Relaxed surfaces of Cs3Au3Bi2 (Cmce)

Miller indices refer to the conventional cell with roughly a = 7.7 Å, b = 22.8 Å, c = 7.9 Å. A slab's termination, or an adsorbate's site, needn't be the most stable one. Unless it was free, the lattice is the bulk crystal's, which may come from another functional.

A (041) slab (18 Au, 12 Bi and 18 Cs atoms), relaxed in r2SCAN with the first 28 atoms held:
48
Lattice="7.5088 0 0 -3.7544 19.5865 0 0 0 33.321" pbc="T T F"
Cs 0 5.321 12.721
Cs 0 9.924 13.158
Au -1.877 12.951 13.338
Au 1.877 12.951 13.338
Au 0 0 14.395
Cs 3.754 0 14.395
Bi 3.754 4.922 14.424
Bi 0 14.665 14.367
Au 1.877 6.636 15.452
Au 5.632 6.636 15.452
Cs 3.754 9.662 15.632
Cs 3.754 14.265 16.07
Bi 0 8.238 16.648
Cs 0 3.377 16.661
Au 3.754 3.377 16.661
Bi 3.754 18.103 16.673
Cs 0 12.076 17.251
Cs 0 16.679 17.689
Au 1.877 0.118 17.869
Au 5.632 0.118 17.869
Bi 3.754 1.833 18.897
Au 0 6.754 18.926
Cs 3.754 6.754 18.926
Bi 3.754 11.676 18.954
Au -1.877 13.39 19.983
Au 1.877 13.39 19.983
Cs 3.754 16.417 20.163
Cs 0 1.433 20.601
Cs 3.755 17.326 8.598
Bi 0 17.729 9.85
Au 3.747 13.711 10.145
Cs -0.006 13.57 10.164
Cs 3.755 2.64 10.96
Au -1.92 19.331 10.968
Au 1.92 19.331 10.968
Bi 3.754 11.54 11.925
Bi 0 1.448 12.076
Au 0.001 16.33 12.189
Cs 3.755 16.441 12.632
Cs 0 10.009 20.831
Bi 0 5.264 21.208
Au 3.754 10.066 21.153
Bi 0 14.93 21.175
Cs 3.754 4.034 22.324
Au 1.881 6.941 22.298
Au 5.627 6.941 22.298
Bi 3.754 8.582 23.433
Cs 0 8.236 24.896

A (021) slab (12 Au, 8 Bi and 12 Cs atoms), relaxed in r2SCAN with the first 10 atoms held:
32
Lattice="7.5088 0 0 -3.7544 13.6084 0 0 0 29.2292" pbc="T T F"
Cs 3.754 8.699 12.573
Bi 3.754 0.23 13.045
Bi 0 7.018 13.057
Cs 3.754 12.894 14.518
Au 0 4.861 14.711
Cs 3.754 4.861 14.711
Cs 0 10.436 14.903
Bi 0 2.704 16.364
Bi 3.754 9.492 16.376
Cs 3.754 1.022 16.848
Cs 0 4.54 8.495
Cs 3.754 0.612 8.741
Au 0 0.737 8.768
Bi 3.754 11.697 9.689
Bi 3.754 4.683 9.83
Cs 0 9.629 10.16
Au 1.833 5.894 11.356
Au 5.676 5.894 11.356
Au -1.867 12.566 11.471
Au 1.867 12.566 11.471
Au 3.754 2.562 11.571
Cs 0 2.505 12.021
Cs 0 7.29 17.501
Au -1.869 10.83 17.84
Au 1.869 10.83 17.84
Au 3.754 7.232 17.914
Au 1.869 3.876 17.995
Au 5.639 3.876 17.995
Bi 0 11.809 19.527
Cs 3.754 13.344 19.468
Bi 3.754 5.068 19.57
Cs 0 4.724 20.871
